Relaxed structures: P21/c Pd7Se2(001) on I4/mmm Pt2Si(112)

3 cells of Pd7Se2(001) on 4 of Pt2Si(112), with [100] along [1-10]; the film is strained by +1.3% and +0.0% in the plane and −0.9% along its normal. The learned potential PET-MAD placed the film on the substrate, for up to three pairs of terminations. DFT then relaxed up to 6 Å on each side of the interface, with the rest of the substrate held and the rest of the film rigid, and the same atoms of each slab alone.

The interface (63 Pd, 48 Pt, 18 Se and 24 Si atoms), relaxed in r2SCAN+rVV10:
153
Lattice="0 5.569 0 -16.3057 0 0 0 0 38.4" pbc="T T F"
Si -13.892 2.789 6.709
Si -9.815 2.789 6.709
Si -5.739 2.789 6.709
Si -1.663 2.789 6.709
Pt -15.929 1.43 6.822
Pt -11.853 1.43 6.822
Pt -7.777 1.43 6.822
Pt -3.7 1.43 6.822
Pt -15.928 4.143 6.826
Pt -11.852 4.143 6.826
Pt -7.776 4.143 6.826
Pt -3.699 4.143 6.826
Si -15.943 0.004 8.713
Si -11.867 0.004 8.713
Si -7.79 0.004 8.713
Si -3.714 0.004 8.713
Pt -13.901 1.387 8.78
Pt -9.825 1.387 8.78
Pt -5.748 1.387 8.78
Pt -1.672 1.387 8.78
Pt -13.902 4.186 8.783
Pt -9.825 4.186 8.783
Pt -5.749 4.186 8.783
Pt -1.672 4.186 8.783
Pt -15.971 1.393 10.774
Pt -11.895 1.393 10.774
Pt -7.819 1.393 10.774
Pt -3.742 1.393 10.774
Si -13.936 2.785 10.767
Si -9.859 2.785 10.767
Si -5.783 2.785 10.767
Si -1.706 2.785 10.767
Pt -15.972 4.177 10.773
Pt -11.896 4.177 10.773
Pt -7.819 4.177 10.773
Pt -3.743 4.177 10.773
Si -15.984 0.004 12.783
Si -11.891 0.017 12.762
Si -7.816 0.002 12.81
Pt -13.941 1.392 12.782
Pt -9.837 1.391 12.78
Pt -5.796 1.38 12.791
Pt -1.72 1.381 12.783
Pt -13.94 4.183 12.76
Pt -9.856 4.181 12.764
Pt -5.795 4.163 12.779
Pt -1.708 4.167 12.778
Si -3.757 5.568 12.783
Pt -11.876 1.421 14.749
Pt -11.909 4.2 14.709
Pt -3.758 4.155 14.721
Pt -15.997 1.401 14.787
Pt -3.785 1.363 14.815
Si -5.809 2.741 14.817
Si -1.741 2.75 14.81
Si -13.921 2.79 14.789
Si -9.847 2.784 14.787
Pt -15.953 4.172 14.751
Pt -7.828 4.159 14.762
Pt -7.838 1.352 14.864
Pt -5.765 4.3 16.623
Pt -1.705 4.265 16.625
Pt -9.897 4.358 16.582
Pt -13.9 1.382 16.738
Pt -13.848 4.183 16.738
Si -11.929 0.051 16.81
Pt -1.766 1.428 16.827
Pt -9.928 1.54 16.829
Si -15.892 5.563 16.799
Pt -5.86 1.496 16.902
Si -3.747 5.543 16.875
Si -7.849 0.04 17.111
Pd -15.968 2.885 17.759
Pd -7.914 3.171 17.876
Pd -3.684 3.232 18.081
Pd -11.31 4.784 18.894
Pd -0.415 5.298 18.93
Pd -6.322 5.134 19.144
Pd -13.858 0.012 19.196
Pd -3.03 0.248 19.156
Pd -13.276 2.766 19.213
Pd -8.852 0.6 19.25
Se -10.878 2.129 19.293
Se -4.996 1.678 19.425
Se -15.511 1.738 19.841
Pd -1.589 2.816 19.887
Pd -7.014 2.642 20.238
Pd -9.603 3.628 20.694
Pd -4.427 3.689 20.781
Pd -15.304 3.876 20.908
Pd -11.134 0.638 21.331
Se -2.311 4.642 21.506
Pd -0.388 0.599 21.64
Se -13.079 4.717 21.632
Se -7.67 4.779 21.591
Pd -5.64 0.601 21.654
Pd -13.909 1.603 21.987
Pd -3.048 1.584 22.037
Pd -8.535 1.512 22.113
Pd -11.604 3.124 22.7
Pd -6.2 3.235 22.837
Pd -0.81 3.196 22.782
Pd -9.402 4.739 23.427
Pd -3.858 4.758 23.437
Pd -14.762 4.796 23.489
Se -15.596 1.575 23.918
Se -10.161 1.575 23.918
Se -4.726 1.575 23.918
Pd -12.188 0.134 24.176
Pd -6.753 0.134 24.176
Pd -1.318 0.134 24.176
Pd -13.511 2.661 24.717
Pd -8.075 2.661 24.717
Pd -2.64 2.661 24.717
Pd -16.229 3.403 25.531
Pd -10.793 3.403 25.531
Pd -5.358 3.403 25.531
Pd -14.911 0.362 26.075
Pd -9.476 0.362 26.075
Pd -4.04 0.362 26.075
Se -12.888 4.492 26.33
Se -7.452 4.492 26.33
Se -2.017 4.492 26.33
Pd -11.958 1.305 26.829
Pd -6.523 1.305 26.829
Pd -1.088 1.305 26.829
Pd -14.27 2.643 27.586
Pd -8.835 2.643 27.586
Pd -3.4 2.643 27.586
Pd -11.016 4.553 28.001
Pd -5.58 4.553 28.001
Pd -0.145 4.553 28.001
Pd -13.772 5.336 28.441
Pd -8.337 5.336 28.441
Pd -2.902 5.336 28.441
Se -16.289 2.186 28.909
Se -10.854 2.186 28.909
Se -5.418 2.186 28.909
Pd -12.693 3.265 30.085
Pd -7.258 3.265 30.085
Pd -1.823 3.265 30.085
Pd -11.858 0.46 30.32
Pd -6.423 0.46 30.32
Pd -0.988 0.46 30.32
Pd -15.359 4.008 30.443
Pd -9.924 4.008 30.443
Pd -4.489 4.008 30.443
Pd -14.598 1.253 30.469
Pd -9.163 1.253 30.469
Pd -3.727 1.253 30.469
Se -13.54 4.963 31.705
Se -8.105 4.963 31.705
Se -2.67 4.963 31.705

The strained slab of P21/c Pd7Se2(001) alone (63 Pd and 18 Se atoms), relaxed in r2SCAN+rVV10:
81
Lattice="0 5.569 0 -16.3057 0 0 0 0 26.88" pbc="T T F"
Se -10.66 1.665 6.73
Se -5.297 1.729 6.68
Pd -3.908 3.649 6.946
Pd -13.934 3.653 6.926
Pd -9.13 3.504 6.994
Se -15.857 2.112 7.117
Pd -11.535 5.081 7.641
Pd -6.209 5.171 7.642
Pd -0.756 5.471 7.698
Pd -3.599 0.666 8.045
Pd -8.96 0.594 8.074
Pd -14.28 0.594 8.17
Pd -6.826 2.471 8.407
Pd -1.623 2.627 8.359
Pd -12.08 2.452 8.512
Pd -15.345 3.433 9.193
Pd -9.684 3.51 9.527
Pd -4.299 3.463 9.501
Se -7.577 4.708 9.636
Se -2.222 4.759 9.589
Se -13.111 4.546 9.691
Pd -5.577 0.649 10.137
Pd -11.069 0.503 10.16
Pd -0.148 0.698 10.176
Pd -8.347 1.433 10.648
Pd -2.871 1.461 10.668
Pd -13.796 1.598 10.661
Pd -6.301 3.28 11.241
Pd -0.843 3.344 11.201
Pd -11.664 3.252 11.279
Pd -14.672 4.658 11.694
Pd -3.901 4.737 11.925
Pd -9.327 4.736 11.961
Se -15.635 1.564 12.371
Se -10.2 1.564 12.371
Se -4.764 1.564 12.371
Pd -12.227 0.123 12.629
Pd -6.792 0.123 12.629
Pd -1.357 0.123 12.629
Pd -13.549 2.65 13.17
Pd -8.114 2.65 13.17
Pd -2.679 2.65 13.17
Pd -16.267 3.392 13.984
Pd -10.832 3.392 13.984
Pd -5.397 3.392 13.984
Pd -14.95 0.351 14.528
Pd -9.514 0.351 14.528
Pd -4.079 0.351 14.528
Se -12.926 4.481 14.783
Se -7.491 4.481 14.783
Se -2.056 4.481 14.783
Pd -11.997 1.293 15.282
Pd -6.561 1.293 15.282
Pd -1.126 1.293 15.282
Pd -14.309 2.631 16.039
Pd -8.874 2.631 16.039
Pd -3.438 2.631 16.039
Pd -11.054 4.541 16.454
Pd -5.619 4.541 16.454
Pd -0.184 4.541 16.454
Pd -13.811 5.325 16.895
Pd -8.376 5.325 16.895
Pd -2.941 5.325 16.895
Se -10.892 2.175 17.362
Se -5.457 2.175 17.362
Se -0.022 2.175 17.362
Pd -12.732 3.254 18.539
Pd -7.296 3.254 18.539
Pd -1.861 3.254 18.539
Pd -11.897 0.449 18.773
Pd -6.462 0.449 18.773
Pd -1.026 0.449 18.773
Pd -14.636 1.242 18.922
Pd -9.201 1.242 18.922
Pd -3.766 1.242 18.922
Pd -15.398 3.996 18.897
Pd -9.963 3.996 18.897
Pd -4.527 3.996 18.897
Se -13.579 4.951 20.159
Se -8.144 4.951 20.159
Se -2.708 4.951 20.159

The interface (63 Pd, 48 Pt, 18 Se and 24 Si atoms), relaxed in r2SCAN+rVV10:
153
Lattice="0 5.569 0 -16.3057 0 0 0 0 38.4" pbc="T T F"
Si -13.892 2.789 6.755
Si -9.815 2.789 6.755
Si -5.739 2.789 6.755
Si -1.663 2.789 6.755
Pt -15.929 1.43 6.868
Pt -11.853 1.43 6.868
Pt -7.777 1.43 6.868
Pt -3.7 1.43 6.868
Pt -15.928 4.143 6.871
Pt -11.852 4.143 6.871
Pt -7.776 4.143 6.871
Pt -3.699 4.143 6.871
Si -15.943 0.004 8.759
Si -11.867 0.004 8.759
Si -7.79 0.004 8.759
Si -3.714 0.004 8.759
Pt -13.901 1.387 8.826
Pt -9.825 1.387 8.826
Pt -5.748 1.387 8.826
Pt -1.672 1.387 8.826
Pt -13.902 4.186 8.829
Pt -9.825 4.186 8.829
Pt -5.749 4.186 8.829
Pt -1.672 4.186 8.829
Pt -15.971 1.393 10.819
Pt -11.895 1.393 10.819
Pt -7.819 1.393 10.819
Pt -3.742 1.393 10.819
Si -13.936 2.785 10.812
Si -9.859 2.785 10.812
Si -5.783 2.785 10.812
Si -1.706 2.785 10.812
Pt -15.972 4.177 10.819
Pt -11.896 4.177 10.819
Pt -7.819 4.177 10.819
Pt -3.743 4.177 10.819
Si -7.809 0.016 12.828
Pt -13.973 1.388 12.811
Pt -9.851 1.4 12.805
Pt -5.783 1.407 12.829
Pt -1.7 1.391 12.831
Pt -13.956 4.177 12.83
Pt -9.864 4.201 12.818
Pt -5.78 4.187 12.831
Pt -1.702 4.171 12.831
Si -11.918 5.565 12.814
Si -3.741 5.565 12.82
Si -15.989 5.558 12.853
Pt -11.924 1.411 14.719
Pt -15.988 1.391 14.85
Pt -7.821 1.431 14.811
Pt -3.756 1.389 14.792
Si -13.958 2.788 14.836
Si -9.865 2.827 14.793
Pt -3.739 4.146 14.812
Pt -11.918 4.189 14.833
Pt -7.8 4.22 14.819
Si -5.796 2.821 14.897
Si -1.698 2.772 14.889
Pt -15.998 4.191 14.88
Pt -9.982 1.361 16.619
Pt -13.846 1.265 16.681
Pt -1.74 1.304 16.805
Pt -5.796 1.418 16.811
Pt -13.936 4.081 16.846
Pt -9.751 4.178 16.756
Si -3.813 5.513 16.774
Pt -1.719 4.119 16.884
Pt -5.879 4.221 16.893
Si -15.979 0.055 17.001
Si -7.817 0.147 16.952
Si -11.864 5.399 16.958
Pd -11.876 1.389 18.702
Pd -3.9 1.057 18.795
Pd -15.945 4.013 18.752
Pd -9.038 0.676 18.969
Se -2.975 3.381 18.97
Pd -14.976 0.983 19.065
Se -8.587 3.308 19.129
Pd -11.003 4.142 19.124
Pd -6.545 1.912 19.348
Se -13.516 3.257 19.277
Pd -1.168 1.863 19.37
Pd -5.126 4.284 19.53
Pd -1.89 4.982 20.405
Pd -13.021 5.254 20.634
Pd -7.476 4.92 20.672
Se -5.41 0.69 21.213
Se -10.822 0.75 21.183
Se -16.218 0.673 21.289
Pd -3.328 2.146 21.304
Pd -8.753 2.207 21.346
Pd -14.188 2.229 21.412
Pd -11.501 3.118 21.742
Pd -0.612 3.048 21.849
Pd -6.017 3.015 21.939
Pd -3.873 4.765 22.377
Pd -14.779 4.75 22.545
Pd -9.414 4.796 22.481
Pd -12.392 0.733 23.165
Pd -7.016 0.677 23.165
Pd -1.588 0.695 23.155
Se -2.428 3.119 23.633
Se -13.264 3.1 23.659
Se -7.884 3.128 23.651
Pd -15.299 1.655 23.897
Pd -9.864 1.655 23.897
Pd -4.429 1.655 23.897
Pd -11.186 4.182 24.439
Pd -5.751 4.182 24.439
Pd -0.316 4.182 24.439
Pd -13.904 4.925 25.253
Pd -8.469 4.925 25.253
Pd -3.034 4.925 25.253
Pd -12.587 1.883 25.797
Pd -7.151 1.883 25.797
Pd -1.716 1.883 25.797
Se -15.999 0.445 26.052
Se -10.563 0.445 26.052
Se -5.128 0.445 26.052
Pd -15.196 2.812 26.501
Pd -9.76 2.812 26.501
Pd -4.325 2.812 26.501
Pd -12.095 4.279 27.176
Pd -6.66 4.279 27.176
Pd -1.225 4.279 27.176
Pd -14.109 0.527 27.779
Pd -8.674 0.527 27.779
Pd -3.238 0.527 27.779
Pd -11.366 1.321 28.288
Pd -5.93 1.321 28.288
Pd -0.495 1.321 28.288
Se -13.446 2.864 28.746
Se -8.01 2.864 28.746
Se -2.575 2.864 28.746
Pd -15.545 4.051 28.942
Pd -10.11 4.051 28.942
Pd -4.674 4.051 28.942
Pd -12.631 5.044 29.999
Pd -7.196 5.044 29.999
Pd -1.76 5.044 29.999
Pd -14.709 1.424 30.379
Pd -9.273 1.424 30.379
Pd -3.838 1.424 30.379
Pd -11.904 2.478 30.711
Pd -6.469 2.478 30.711
Pd -1.034 2.478 30.711
Pd -14.938 4.116 31.435
Pd -9.503 4.116 31.435
Pd -4.067 4.116 31.435
Se -11.08 0.349 31.658
Se -5.645 0.349 31.658
Se -0.209 0.349 31.658

The strained slab of P21/c Pd7Se2(001) alone (63 Pd and 18 Se atoms), relaxed in r2SCAN+rVV10:
81
Lattice="0 5.569 0 -16.3057 0 0 0 0 26.88" pbc="T T F"
Se -14.013 2.609 6.739
Se -8.578 2.609 6.739
Se -3.143 2.608 6.738
Pd -15.005 0.763 8.029
Pd -9.57 0.763 8.03
Pd -4.134 0.762 8.031
Pd -15.841 3.56 7.991
Pd -10.406 3.56 7.99
Pd -4.971 3.559 7.99
Pd -12.309 1.569 8.139
Pd -6.874 1.569 8.139
Pd -1.439 1.569 8.139
Pd -13.169 4.279 8.376
Pd -7.734 4.279 8.375
Pd -2.298 4.278 8.375
Se -11.325 5.397 9.491
Se -5.891 5.396 9.49
Se -0.456 5.397 9.491
Pd -14.223 2.294 10.03
Pd -8.788 2.295 10.03
Pd -3.352 2.295 10.03
Pd -11.45 3.027 10.454
Pd -6.014 3.027 10.455
Pd -0.579 3.027 10.455
Pd -14.752 4.968 10.872
Pd -9.316 4.968 10.872
Pd -3.881 4.969 10.871
Pd -12.39 0.715 11.563
Pd -6.955 0.715 11.563
Pd -1.52 0.715 11.564
Se -13.354 3.149 12.139
Se -7.919 3.149 12.139
Se -2.484 3.149 12.139
Pd -15.345 1.674 12.377
Pd -9.91 1.674 12.377
Pd -4.474 1.674 12.377
Pd -11.232 4.201 12.919
Pd -5.797 4.201 12.919
Pd -0.361 4.201 12.919
Pd -13.95 4.943 13.733
Pd -8.515 4.943 13.733
Pd -3.079 4.943 13.733
Pd -12.632 1.902 14.277
Pd -7.197 1.902 14.277
Pd -1.762 1.902 14.277
Se -16.044 0.463 14.532
Se -10.609 0.463 14.532
Se -5.174 0.463 14.532
Pd -15.241 2.83 14.981
Pd -9.806 2.83 14.981
Pd -4.37 2.83 14.981
Pd -12.141 4.298 15.656
Pd -6.706 4.298 15.656
Pd -1.27 4.298 15.656
Pd -14.154 0.546 16.259
Pd -8.719 0.546 16.259
Pd -3.284 0.546 16.259
Pd -11.411 1.34 16.768
Pd -5.976 1.34 16.768
Pd -0.54 1.34 16.768
Se -13.491 2.882 17.226
Se -8.056 2.882 17.226
Se -2.62 2.882 17.226
Pd -15.59 4.07 17.422
Pd -10.155 4.07 17.422
Pd -4.72 4.07 17.422
Pd -12.676 5.063 18.479
Pd -7.241 5.063 18.479
Pd -1.806 5.063 18.479
Pd -14.754 1.442 18.859
Pd -9.319 1.442 18.859
Pd -3.883 1.442 18.859
Pd -11.95 2.496 19.192
Pd -6.514 2.496 19.192
Pd -1.079 2.496 19.192
Pd -14.983 4.135 19.915
Pd -9.548 4.135 19.915
Pd -4.113 4.135 19.915
Se -11.125 0.368 20.138
Se -5.69 0.368 20.138
Se -0.255 0.368 20.138
